Relaxed structures: AgMg(110) on TaC(001) (rock salt structure)

The metal film is strained to fit the substrate, and the learned potential PET-MAD placed it. DFT then relaxed the substrate's upper half and the film's two nearest planes, with the rest of the film rigid.

The interface (16 Ag, 24 C, 16 Mg and 24 Ta atoms), relaxed in r2SCAN+rVV10:
80
Lattice="3.1496 3.1496 0 -9.4489 9.4489 0 0 0 27.3676" pbc="T T F"
C 1.574 1.574 5.5
C -1.576 4.723 5.5
C 1.574 4.723 5.5
C -4.726 7.873 5.5
C -1.576 7.873 5.5
C -4.726 11.023 5.5
Ta -0.001 3.149 5.703
Ta 3.149 3.149 5.703
Ta -3.15 6.298 5.703
Ta -0.001 6.298 5.703
Ta -6.3 9.448 5.703
Ta -3.15 9.448 5.703
C 0 0 7.799
Ta -1.575 1.575 7.799
Ta 1.575 1.575 7.799
C -3.15 3.15 7.799
C 0 3.15 7.799
Ta -4.724 4.724 7.799
Ta -1.575 4.724 7.799
C -6.299 6.299 7.799
C -3.15 6.299 7.799
Ta -7.874 7.874 7.799
Ta -4.724 7.874 7.799
C -6.299 9.449 7.799
Ta -0.004 3.147 9.976
Ta -3.148 3.152 10
Ta -3.148 6.293 9.969
C -7.875 7.875 10.031
C -4.726 7.874 10.039
C -1.574 7.87 10.031
Ta -9.447 9.447 9.999
Ta -3.15 9.447 9.982
Ta -6.304 9.454 9.969
C 1.575 1.576 10.059
C -1.573 4.727 10.06
C 1.572 4.721 10.059
Ta -1.59 7.887 12.139
Ta -4.711 11.009 12.138
Ta 1.57 1.578 12.202
C -0.001 3.149 12.246
Ta -1.571 4.72 12.202
Ta 1.574 4.723 12.162
C -3.157 6.304 12.236
Ta -4.726 7.873 12.155
C -6.294 9.442 12.236
C -0.014 6.312 12.311
C -3.151 9.448 12.272
C -6.287 12.585 12.31
Mg -3.154 9.445 14.549
Ag -3.344 6.483 14.605
Mg -0.533 6.821 14.645
Ag -6.119 9.258 14.605
Mg -5.784 12.072 14.641
Ag 1.11 2.027 15.147
Ag -1.129 4.266 15.149
Mg 1.565 4.721 15.194
Mg -4.735 7.87 16.94
Ag -1.99 8.274 16.866
Ag -4.332 10.615 16.858
Mg -2.438 5.572 17.188
Mg -7.032 10.166 17.186
Ag 2.823 3.462 17.256
Ag 0.306 5.978 17.257
Mg -0.01 3.144 17.36
Ag 1.169 1.962 19.498
Ag -1.194 4.325 19.498
Mg 1.562 4.718 19.498
Ag -3.556 6.687 19.498
Mg -0.8 7.08 19.498
Ag -5.918 9.049 19.498
Mg -3.162 9.443 19.498
Mg -5.524 11.805 19.498
Mg -0.012 3.143 21.823
Ag 2.743 3.537 21.823
Mg -2.375 5.506 21.823
Ag 0.381 5.899 21.823
Mg -4.737 7.868 21.823
Ag -1.981 8.262 21.823
Mg -7.099 10.23 21.823
Ag -4.343 10.624 21.823

The strained film alone (16 Ag and 16 Mg atoms), relaxed in r2SCAN+rVV10:
32
Lattice="3.1496 3.1496 0 -9.4489 9.4489 0 0 0 27.3676" pbc="T T F"
Mg 1.561 4.719 14.722
Mg -0.802 7.083 14.723
Mg -3.153 9.434 14.719
Mg -5.527 11.807 14.719
Ag 1.168 1.963 15.01
Ag -1.196 4.326 15.011
Ag -3.559 6.69 15.014
Ag -5.917 9.047 15.012
Ag 2.744 3.537 17.132
Ag 0.381 5.899 17.133
Ag -4.343 10.624 17.121
Mg -0.013 3.143 17.22
Mg -2.374 5.505 17.221
Mg -4.735 7.866 17.202
Ag -1.982 8.262 17.155
Mg -7.099 10.23 17.22
Ag 1.169 1.962 19.498
Ag -1.194 4.325 19.498
Mg 1.562 4.718 19.498
Ag -3.556 6.687 19.498
Mg -0.8 7.08 19.498
Ag -5.918 9.049 19.498
Mg -3.162 9.443 19.498
Mg -5.524 11.805 19.498
Mg -0.012 3.143 21.823
Ag 2.743 3.537 21.823
Mg -2.375 5.506 21.823
Ag 0.381 5.899 21.823
Mg -4.737 7.868 21.823
Ag -1.981 8.262 21.823
Mg -7.099 10.23 21.823
Ag -4.343 10.624 21.823

The substrate's slab alone (24 C and 24 Ta atoms), relaxed in r2SCAN+rVV10:
48
Lattice="3.1496 3.1496 0 -9.4489 9.4489 0 0 0 27.3676" pbc="T T F"
C 1.574 1.574 5.5
C -1.576 4.723 5.5
C 1.574 4.723 5.5
C -4.726 7.873 5.5
C -1.576 7.873 5.5
C -4.726 11.023 5.5
Ta -0.001 3.149 5.703
Ta 3.149 3.149 5.703
Ta -3.15 6.298 5.703
Ta -0.001 6.298 5.703
Ta -6.3 9.448 5.703
Ta -3.15 9.448 5.703
C 0 0 7.799
Ta -1.575 1.575 7.799
Ta 1.575 1.575 7.799
C -3.15 3.15 7.799
C 0 3.15 7.799
Ta -4.724 4.724 7.799
Ta -1.575 4.724 7.799
C -6.299 6.299 7.799
C -3.15 6.299 7.799
Ta -7.874 7.874 7.799
Ta -4.724 7.874 7.799
C -6.299 9.449 7.799
Ta 0 3.147 9.955
Ta -3.15 6.297 9.955
Ta 0 6.297 9.955
Ta -6.299 9.447 9.955
Ta -3.15 9.447 9.955
Ta -6.299 12.596 9.955
C -1.575 4.722 10.056
C 1.575 4.722 10.056
C -4.725 7.872 10.056
C -1.575 7.872 10.056
C -7.874 11.022 10.056
C -4.725 11.022 10.056
Ta -1.575 4.722 12.112
Ta 1.575 4.722 12.112
Ta -4.725 7.872 12.112
Ta -1.575 7.872 12.112
Ta -7.874 11.022 12.112
Ta -4.725 11.021 12.112
C 0 3.147 12.3
C -3.15 6.297 12.3
C 0 6.297 12.3
C -6.3 9.447 12.3
C -3.15 9.447 12.3
C -6.3 12.596 12.3

The strained film alone (16 Ag and 16 Mg atoms), relaxed in r2SCAN+rVV10:
32
Lattice="3.1496 3.1496 0 -9.4489 9.4489 0 0 0 27.3676" pbc="T T F"
Mg -1.609 1.888 14.425
Mg -3.972 4.25 14.425
Mg -6.334 6.613 14.425
Mg -8.696 8.975 14.425
Ag 1.148 2.282 14.765
Ag -1.215 4.644 14.765
Ag -3.577 7.006 14.765
Ag -5.939 9.368 14.765
Ag -0.43 0.707 16.845
Ag -2.792 3.07 16.845
Ag -5.155 5.432 16.845
Ag -7.517 7.794 16.845
Mg -0.036 3.461 16.98
Mg -2.398 5.823 16.98
Mg -4.76 8.186 16.98
Mg -7.122 10.548 16.98
Mg -1.611 1.886 19.252
Ag 1.145 2.28 19.252
Mg -3.974 4.248 19.252
Ag -1.218 4.642 19.252
Mg -6.336 6.611 19.252
Ag -3.58 7.004 19.252
Mg -8.698 8.973 19.252
Ag -5.942 9.367 19.252
Ag -0.43 0.705 21.577
Ag -2.793 3.067 21.577
Mg -0.036 3.461 21.577
Ag -5.155 5.429 21.577
Mg -2.399 5.823 21.577
Ag -7.517 7.792 21.577
Mg -4.761 8.185 21.577
Mg -7.123 10.548 21.577
